Relaxed surfaces of TaPt2 (Pnma)

Miller indices refer to the conventional cell with roughly a = 5.5 Å, b = 4.1 Å, c = 8.4 Å. A slab's termination, or an adsorbate's site, needn't be the most stable one. Unless it was free, the lattice is the bulk crystal's, which may come from another functional.

A (210) slab (40 Pt and 20 Ta atoms), relaxed in r2SCAN:
60
Lattice="8.5224 0 0 0 9.7085 0 0 0 24.3403" pbc="T T F"
Ta 7.598 1.413 7.443
Ta 5.185 6.268 7.443
Pt 4.904 1.261 7.492
Pt 6.192 3.731 7.506
Pt 7.88 6.115 7.492
Pt 6.591 8.585 7.506
Pt 1.863 1.192 7.581
Pt 0.608 3.625 7.578
Pt 2.399 6.046 7.581
Pt 3.653 8.48 7.578
Ta 3.444 3.579 7.751
Ta 0.817 8.433 7.751
Ta 7.647 4.58 9.617
Ta 5.137 9.434 9.617
Pt 4.868 4.479 9.829
Pt 7.915 9.333 9.829
Ta 0.814 1.994 9.869
Pt 3.567 2.013 9.915
Pt 6.609 2.013 9.921
Pt 1.955 4.467 9.898
Ta 3.447 6.848 9.869
Pt 0.694 6.867 9.915
Pt 6.174 6.868 9.921
Pt 2.306 9.322 9.898
Pt 6.221 0.362 12.118
Ta 5.063 2.888 12.068
Pt 6.563 5.216 12.118
Ta 7.721 7.742 12.068
Pt 0.658 0.362 12.184
Pt 2.302 2.808 12.222
Pt 7.864 2.808 12.156
Pt 3.603 5.216 12.184
Pt 1.96 7.662 12.222
Pt 4.92 7.662 12.156
Ta 3.46 0.281 12.272
Ta 0.802 5.136 12.272
Pt 1.913 1.156 14.419
Pt 4.955 1.157 14.426
Pt 6.216 3.557 14.442
Pt 2.348 6.01 14.419
Pt 7.828 6.011 14.426
Pt 6.568 8.411 14.442
Ta 7.708 1.176 14.472
Pt 0.607 3.545 14.512
Ta 5.075 6.03 14.472
Pt 3.654 8.399 14.512
Ta 3.385 3.444 14.724
Ta 0.876 8.298 14.724
Ta 7.706 4.445 16.59
Ta 5.078 9.299 16.59
Pt 3.618 1.909 16.848
Pt 6.66 1.978 16.759
Pt 1.931 4.293 16.835
Pt 4.87 4.398 16.762
Pt 0.643 6.763 16.848
Pt 6.124 6.832 16.759
Pt 2.33 9.147 16.835
Pt 7.914 9.253 16.762
Ta 0.924 1.756 16.898
Ta 3.337 6.61 16.898
